Relaxed point defects in Te2GeSr4 (Cc)

Each is one defect in a periodic cell, named by the atoms that it adds and removes. Nearby atoms may have rearranged, and its site needn't be the most stable one. Unless it was free, the lattice is the bulk crystal's, which may come from another functional.

One Te vacancy (Ge10Sr40Te19), relaxed in r2SCAN+rVV10:
69
Lattice="-9.8088 6.9878 6.9722 -9.8088 -6.9878 6.9722 -4.9622 0 20.8322" pbc="T T T"
Sr -5.387 1.183 5.286
Sr -1.944 -0.007 6.124
Te -8.565 0.901 6.204
Te -4.928 -1.755 6.871
Sr -6.615 3.533 7.643
Ge -8.602 -4.495 7.813
Sr -10.486 2.711 8.706
Sr -7.842 -1.191 8.764
Te -11.021 -0.888 9.64
Sr -4.401 0.018 9.608
Te -12.295 -5.235 10.358
Te -7.367 1.748 10.35
Sr -9.132 -3.575 11.091
Sr -14.012 3.462 11.116
Ge -6.185 -2.546 11.284
Ge -11.058 4.466 11.264
Sr -12.975 -2.602 12.247
Sr -10.287 1.196 12.19
Sr -8.084 4.4 12.229
Sr -16.599 0.001 13.141
Sr -6.869 -0.015 13.086
Te -13.448 0.886 13.131
Te -9.836 -1.748 13.817
Sr -11.574 3.531 14.574
Ge -13.501 -4.455 14.777
Ge -8.626 2.549 14.753
Sr -10.538 -4.383 15.715
Sr -12.745 -1.193 15.719
Sr -15.433 2.602 15.743
Sr -19.124 -0.062 16.496
Te -15.916 -0.871 16.627
Te -6.165 -0.894 16.629
Sr -9.329 0.039 16.553
Te -12.302 1.76 17.307
Sr -14.055 -3.532 18.076
Sr -9.164 3.465 18.054
Ge -11.116 -2.542 18.244
Sr -8.171 -2.594 19.16
Sr -15.219 1.193 19.207
Sr -13.017 4.392 19.197
Sr -11.796 -0.013 20.046
Te -8.63 0.884 20.049
Te -13.508 -6.117 20.091
Te -18.393 0.868 20.099
Te -14.756 -1.746 20.808
Sr -11.623 -3.455 21.525
Sr -16.512 3.535 21.551
Ge -13.561 2.571 21.737
Sr -7.942 -1.174 22.624
Sr -15.467 -4.384 22.705
Sr -17.666 -1.193 22.678
Sr -10.591 2.611 22.668
Sr -12.792 5.773 22.676
Te -11.097 -0.875 23.545
Sr -14.249 0.068 23.539
Te -20.851 -0.881 23.569
Te -12.318 -5.248 24.245
Te -17.228 1.751 24.272
Sr -14.114 3.529 25.142
Ge -16.018 -2.543 25.223
Sr -13.044 -2.623 26.121
Sr -20.143 1.18 26.148
Sr -15.227 -5.896 26.181
Sr -16.701 -0.007 27.02
Te -19.685 -1.747 27.754
Sr -16.525 -3.469 28.455
Ge -18.455 2.566 28.672
Sr -19.149 0.034 30.47
Ge -20.944 -2.539 32.19
